Relaxed surfaces of MgHgTe2 (I-42d)

Miller indices refer to the conventional cell with roughly a = 6.4 Å, c = 12.8 Å. A slab's termination, or an adsorbate's site, needn't be the most stable one. Unless it was free, the lattice is the bulk crystal's, which may come from another functional.

A (110) slab (6 Hg, 6 Mg and 12 Te atoms), relaxed in r2SCAN+rVV10:
24
Lattice="7.8643 0 0 -2.6772 7.3946 0 0 0 25.6771" pbc="T T F"
Te -1.368 6.473 6.738
Te 3.858 2.85 6.846
Hg 3.648 0.236 7.705
Mg 6.234 3.908 7.665
Hg -2.543 7.279 9.115
Mg 2.665 3.621 9.212
Te 0.057 2.716 9.447
Te 2.648 6.385 9.518
Te 3.953 2.703 11.548
Te -1.292 6.467 11.601
Hg -1.251 3.655 11.834
Mg 1.337 7.328 11.797
Hg 2.681 3.655 13.843
Mg -2.595 7.328 13.88
Te 0.021 2.703 14.129
Te 2.64 6.467 14.076
Te 3.989 2.716 16.23
Te -1.284 6.385 16.159
Mg -1.268 3.621 16.465
Hg 1.39 7.279 16.563
Hg 7.58 0.236 17.972
Mg 2.302 3.908 18.012
Te -0.074 2.85 18.831
Te 2.564 6.473 18.939

A (102) slab (10 Hg, 10 Mg and 20 Te atoms), relaxed in r2SCAN+rVV10:
40
Lattice="6.387 0 0 0 18.1377 0 0 0 23.4552" pbc="T T F"
Te 1.548 4.526 6.794
Te 1.55 9.043 6.827
Te 1.489 13.545 6.912
Te 1.493 18.124 6.868
Mg 2.856 6.782 7.605
Mg 2.84 11.301 7.644
Hg 2.841 2.238 7.698
Hg 2.786 15.844 7.717
Mg 0.123 0.014 9.282
Hg 0.268 4.593 9.266
Hg 0.298 9.047 9.322
Mg 0.135 13.578 9.318
Te 4.876 6.819 9.433
Te 4.918 11.317 9.407
Te 4.951 15.865 9.445
Te 4.948 2.293 9.475
Te 1.667 0.065 11.648
Mg 3.342 2.292 11.724
Te 1.72 4.553 11.728
Mg 3.342 6.813 11.731
Hg 3.3 11.362 11.715
Te 1.59 13.621 11.728
Hg 3.3 15.881 11.741
Te 1.667 9.04 11.807
Te 4.876 2.287 14.022
Te 4.948 6.812 13.98
Te 4.951 11.378 14.01
Te 4.918 15.926 14.048
Hg 0.298 0.058 14.133
Mg 0.135 13.665 14.137
Hg 0.268 4.512 14.19
Mg 0.123 9.091 14.173
Hg 2.786 11.399 15.738
Hg 2.841 6.867 15.757
Mg 2.84 15.942 15.812
Mg 2.856 2.323 15.851
Te 1.489 13.698 16.543
Te 1.55 0.062 16.628
Te 1.493 9.118 16.587
Te 1.548 4.579 16.661

A (101) slab (12 Hg, 12 Mg and 24 Te atoms), relaxed in r2SCAN+rVV10:
48
Lattice="6.387 0 0 0 14.3735 0 0 0 31.4853" pbc="T T F"
Te 1.912 11.46 7.064
Te 4.277 13.466 8.081
Te 1.415 6.555 8.184
Hg 2.496 9.079 8.154
Hg 6.249 0.834 8.837
Mg 6.302 11.665 8.951
Mg 2.919 4.893 9.653
Te 4.885 9.409 9.8
Te 1.908 2.334 9.99
Mg 0.092 7.285 10.525
Mg 3.291 14.306 10.552
Te 1.467 12.346 11.271
Te 5 5.082 11.373
Hg 3.277 10.267 11.915
Hg 0.176 2.759 12.231
Te 1.626 8.047 12.732
Te 4.798 0.682 12.789
Hg 3.316 5.948 13.491
Hg 0.097 12.887 13.655
Te 4.74 10.795 14.313
Te 1.722 3.726 14.359
Mg 0.073 8.711 14.942
Mg 3.289 1.532 14.968
Te 4.93 6.533 15.726
Te 1.736 13.745 15.759
Mg 0.096 4.373 16.517
Mg 3.266 11.567 16.543
Te 4.916 2.179 17.126
Te 1.547 9.483 17.173
Hg 3.291 7.391 17.83
Hg 0.122 14.331 17.995
Te 1.605 5.222 18.696
Te 4.82 12.231 18.753
Hg 3.369 3.146 19.254
Hg 0.083 10.012 19.571
Te 1.807 0.823 20.112
Te 4.66 7.932 20.214
Mg 0.098 5.972 20.934
Mg 3.286 12.993 20.961
Te 5.101 3.571 21.496
Te 1.691 10.869 21.685
Mg 6.112 1.012 21.832
Mg 3.108 8.613 22.535
Hg 3.055 5.071 22.648
Hg 5.689 11.199 23.331
Te 4.608 13.723 23.301
Te 1.083 6.812 23.405
Te 5.105 8.818 24.421

A (110) slab (10 Hg, 10 Mg and 20 Te atoms), relaxed in r2SCAN+rVV10 with the first 16 atoms held:
40
Lattice="7.8643 0 0 -2.6772 7.3946 0 0 0 34.7096" pbc="T T F"
Te 2.592 6.497 13.934
Mg 0 0 13.968
Te -0.04 2.746 14.001
Hg 2.594 3.697 13.968
Hg 3.932 0 16.226
Mg -1.339 3.697 16.226
Te -1.379 6.443 16.193
Te 3.93 2.8 16.259
Hg 0 0 18.484
Te -0.002 2.8 18.451
Mg 2.594 3.697 18.484
Te 2.554 6.443 18.517
Mg 3.932 0 20.742
Te 3.892 2.746 20.709
Hg -1.339 3.697 20.742
Te -1.34 6.497 20.775
Te -1.469 6.555 6.732
Te 3.766 2.933 6.824
Hg 3.566 0.31 7.649
Mg 6.159 3.971 7.604
Mg 2.601 3.686 9.213
Hg -2.579 7.31 9.164
Te -0.01 2.77 9.368
Te 2.574 6.454 9.449
Te 3.843 2.786 11.579
Te -1.379 6.529 11.649
Mg 3.927 0.017 11.694
Hg 6.514 3.705 11.695
Mg -0.005 0.017 23.015
Hg 2.582 3.705 23.014
Te -0.089 2.786 23.131
Te 2.553 6.529 23.061
Te 3.922 2.77 25.341
Te -1.358 6.454 25.261
Mg -1.331 3.686 25.496
Hg 1.353 7.31 25.545
Hg 7.498 0.31 27.061
Mg 2.227 3.971 27.106
Te -0.166 2.933 27.886
Te 2.463 6.555 27.977

A (102) slab (16 Hg, 16 Mg and 32 Te atoms), relaxed in r2SCAN+rVV10 with the first 18 atoms held:
64
Lattice="6.387 0 0 0 18.1377 0 0 0 30.2567" pbc="T T F"
Te 1.597 9.054 11.761
Hg 0 0.036 13.995
Te 4.743 2.303 13.995
Hg 0 4.571 13.995
Te 4.79 6.871 13.961
Mg 0 9.105 13.995
Te 4.837 11.372 13.995
Mg 0 13.64 13.995
Te 4.79 15.874 14.028
Te 1.597 13.691 16.229
Te 1.644 0.054 16.262
Mg 3.193 2.322 16.262
Te 1.597 4.556 16.295
Hg 3.193 6.856 16.262
Te 1.55 9.123 16.262
Hg 3.193 11.39 16.262
Mg 3.193 15.925 16.262
Te 4.79 2.373 18.496
Te 1.464 4.522 6.732
Te 1.442 9.039 6.793
Te 1.406 13.543 6.847
Te 1.393 18.122 6.811
Mg 2.75 6.779 7.58
Mg 2.736 11.295 7.614
Hg 2.739 2.229 7.67
Hg 2.687 15.847 7.684
Mg 0.013 0.01 9.215
Hg 0.136 4.589 9.17
Mg 0.009 13.579 9.225
Hg 0.204 9.043 9.293
Te 4.768 6.821 9.418
Te 4.813 11.309 9.386
Te 4.835 15.866 9.431
Te 4.831 2.286 9.463
Te 1.532 0.063 11.592
Te 1.593 4.547 11.637
Te 1.479 13.63 11.629
Mg 3.192 2.284 11.704
Mg 3.205 6.792 11.705
Hg 3.199 11.405 11.703
Hg 3.158 15.905 11.73
Hg 6.352 13.66 18.526
Hg 0.005 0.022 18.553
Mg 0.012 4.635 18.552
Te 4.787 6.879 18.619
Mg 6.386 9.143 18.553
Te 4.672 15.935 18.628
Te 4.726 11.364 18.665
Te 1.575 4.605 20.839
Te 1.637 9.141 20.794
Te 1.642 13.698 20.826
Te 1.62 0.117 20.871
Hg 3.398 2.384 20.964
Mg 3.206 11.417 21.041
Mg 3.203 15.985 21.032
Hg 3.329 6.838 21.087
Mg 5.93 0.132 22.642
Hg 5.932 9.198 22.587
Hg 5.88 13.718 22.573
Mg 5.944 4.647 22.677
Te 4.587 11.442 23.446
Te 4.6 16.021 23.409
Te 4.636 2.388 23.463
Te 4.658 6.905 23.525
